Relaxed structures: Fm-3m Au(110) on Pmn21 AgCu2PS4(010)

8 cells of Au(110) on 2 of AgCu2PS4(010), with [1-12] along [101]; the film is strained by +1.5% and −4.0% in the plane and +2.2% along its normal. The learned potential PET-MAD placed the film on the substrate, for up to three pairs of terminations. DFT then relaxed up to 6 Å on each side of the interface, with the rest of the substrate held and the rest of the film rigid, and the same atoms of each slab alone.

The interface (Ag12Au64Cu24P12S48), relaxed in r2SCAN+rVV10:
160
Lattice="6.148 7.5813 0 -6.148 7.5813 0 0 0 43.2" pbc="T T F"
S -0.814 2.127 7.054
S -0.813 5.477 7.066
S -0.814 9.708 7.054
S -0.813 13.058 7.066
S 2.015 3.796 7.562
S 2.015 11.377 7.562
Cu -2.886 5.6 7.858
Cu 3.262 5.6 7.858
Cu -2.884 9.573 7.853
Cu 3.264 9.573 7.853
P -0.052 3.799 7.962
P -0.052 11.38 7.962
Ag -0.065 7.596 8.295
Ag 6.083 7.596 8.295
S -3.685 7.587 8.477
S 2.463 7.587 8.477
Ag -3.074 3.795 10.03
S -0.529 3.792 10.023
Ag 3.074 3.795 10.03
S -0.529 11.373 10.023
P -3.097 7.584 10.472
P 3.051 7.584 10.472
S -1.036 7.581 10.666
S 5.112 7.581 10.666
Cu 0.013 1.934 11.195
Cu 0.007 5.644 11.201
Cu 0.013 9.515 11.195
Cu 0.007 13.225 11.201
S -3.873 5.887 11.369
S 2.275 5.887 11.369
S -3.869 9.283 11.369
S 2.279 9.283 11.369
S -0.786 2.115 13.361
S -0.786 5.466 13.361
S -0.786 9.696 13.361
S -0.786 13.048 13.361
Cu -3.043 5.706 13.505
Cu 3.105 5.706 13.505
Cu -3.043 9.456 13.505
Cu 3.105 9.456 13.505
S 2.034 3.791 14.099
S 2.034 11.372 14.099
P -0.024 3.791 14.306
P -0.024 11.372 14.306
Ag -6.136 7.581 14.552
Ag 0.013 7.581 14.552
S -3.637 7.581 14.653
S 2.511 7.581 14.653
S -0.563 3.791 16.308
S -0.563 11.372 16.308
Ag -3.062 3.791 16.409
Ag -3.062 11.372 16.409
P -3.098 7.581 16.654
P 3.05 7.581 16.654
S -1.04 7.581 16.862
S 5.108 7.581 16.862
Cu 0.031 1.916 17.456
Cu 0.031 5.666 17.456
Cu 0.031 9.497 17.456
Cu 0.031 13.247 17.456
S -3.86 5.906 17.599
S 2.288 5.906 17.599
S -3.86 9.257 17.599
S 2.288 9.257 17.599
S -0.78 2.101 19.599
S -0.795 5.497 19.561
S -0.716 9.687 19.648
S -0.702 13.037 19.647
Cu -3.068 5.63 19.726
Cu 3.195 5.627 19.696
Cu -2.983 9.5 19.717
Cu 3.102 9.546 19.716
S 2.034 3.79 20.311
P -0.036 3.817 20.495
P 0.081 11.352 20.62
S 2.132 11.369 20.618
S 2.553 7.541 20.729
S -3.566 7.602 20.81
Ag 0.019 7.534 20.876
Ag -6.092 7.594 20.881
S -0.744 3.898 22.453
Ag -2.98 11.341 22.604
S -0.527 11.321 22.638
P 2.988 7.521 22.733
P -3.182 7.671 22.847
S 5.04 7.551 23.169
S -1.094 7.815 23.193
Cu -0.043 1.928 23.28
Cu -0.092 5.835 23.442
Cu 0.14 13.312 23.409
S 2.143 9.222 23.54
S 2.17 5.838 23.654
S -3.821 5.942 23.744
S -3.997 9.35 23.739
Cu -0.015 9.668 24.454
Ag -2.211 3.14 24.576
Au -1.273 7.552 25.831
Au -2.135 10.444 25.798
Au 0.107 1.97 25.932
Au -0.524 4.798 25.901
Au 3.245 5.691 25.855
Au -5.288 6.673 25.858
Au 1.504 11.433 25.896
Au 2.427 8.573 25.963
Au -2.917 5.7 27.232
Au -3.664 8.528 27.237
Au 1.754 3.772 27.294
Au 0.954 6.636 27.34
Au 4.757 7.617 27.263
Au 0.089 9.513 27.295
Au -0.704 12.362 27.281
Au -2.169 2.933 27.375
Au 0.179 1.906 28.822
Au -0.572 4.761 28.841
Au 3.232 5.711 28.798
Au -5.231 6.66 28.76
Au -1.398 7.578 28.762
Au 2.461 8.559 28.79
Au -2.161 10.428 28.823
Au 1.663 11.425 28.81
Au -2.151 2.87 30.273
Au 1.708 3.809 30.288
Au -2.918 5.712 30.262
Au 0.93 6.67 30.292
Au 4.768 7.605 30.281
Au -3.684 8.529 30.275
Au 0.152 9.487 30.25
Au -0.609 12.348 30.267
Au 0.158 1.917 31.765
Au -0.61 4.76 31.765
Au 3.232 5.708 31.765
Au -5.221 6.656 31.765
Au -1.379 7.603 31.765
Au 2.464 8.551 31.765
Au -2.147 10.446 31.765
Au 1.695 11.394 31.765
Au -2.147 2.865 33.23
Au 1.695 3.812 33.23
Au -2.916 5.708 33.23
Au 0.927 6.655 33.23
Au 4.769 7.603 33.23
Au -3.684 8.551 33.23
Au 0.158 9.498 33.23
Au -0.611 12.341 33.23
Au 0.16 1.915 34.808
Au -0.609 4.758 34.808
Au 3.234 5.706 34.808
Au -5.22 6.654 34.808
Au -1.377 7.601 34.808
Au 2.465 8.549 34.808
Au -2.146 10.444 34.808
Au 1.697 11.392 34.808
Au -2.144 2.865 36.145
Au 1.699 3.812 36.145
Au -2.912 5.708 36.145
Au 0.93 6.655 36.145
Au 4.773 7.603 36.145
Au -3.681 8.551 36.145
Au 0.162 9.498 36.145
Au -0.607 12.341 36.145

The strained slab of Fm-3m Au(110) alone (Au64), relaxed in r2SCAN+rVV10:
64
Lattice="6.148 7.5813 0 -6.148 7.5813 0 0 0 24" pbc="T T F"
Au 0.168 1.919 6.922
Au -0.601 4.762 6.922
Au 3.242 5.71 6.922
Au -5.212 6.657 6.922
Au -1.369 7.605 6.922
Au 2.473 8.553 6.922
Au -2.138 10.448 6.922
Au 1.705 11.396 6.922
Au -2.138 2.867 8.237
Au 1.705 3.814 8.237
Au -2.906 5.71 8.237
Au 0.936 6.657 8.237
Au 4.779 7.605 8.237
Au -3.675 8.553 8.237
Au 0.168 9.5 8.237
Au -0.601 12.343 8.237
Au 0.167 1.919 9.811
Au -0.601 4.762 9.811
Au 3.241 5.709 9.811
Au -5.212 6.657 9.811
Au -1.37 7.605 9.811
Au 2.473 8.552 9.811
Au -2.138 10.448 9.811
Au 1.704 11.395 9.811
Au -2.138 2.866 11.248
Au 1.704 3.814 11.248
Au -2.907 5.709 11.248
Au 0.936 6.657 11.248
Au 4.778 7.604 11.248
Au -3.675 8.552 11.248
Au 0.167 9.5 11.248
Au -0.601 12.343 11.248
Au 0.168 1.918 12.754
Au -0.601 4.761 12.754
Au 3.242 5.708 12.754
Au -5.212 6.656 12.754
Au -1.37 7.604 12.754
Au 2.473 8.551 12.754
Au -2.138 10.447 12.754
Au 1.705 11.394 12.754
Au -2.138 2.865 14.22
Au 1.704 3.813 14.22
Au -2.907 5.708 14.22
Au 0.936 6.656 14.22
Au 4.778 7.603 14.22
Au -3.675 8.551 14.22
Au 0.167 9.499 14.22
Au -0.601 12.342 14.22
Au 0.169 1.916 15.798
Au -0.599 4.759 15.798
Au 3.243 5.706 15.798
Au -5.21 6.654 15.798
Au -1.368 7.602 15.798
Au 2.475 8.549 15.798
Au -2.136 10.445 15.798
Au 1.706 11.392 15.798
Au -2.134 2.865 17.134
Au 1.708 3.812 17.134
Au -2.903 5.708 17.134
Au 0.94 6.656 17.134
Au 4.782 7.603 17.134
Au -3.671 8.551 17.134
Au 0.171 9.499 17.134
Au -0.597 12.341 17.134
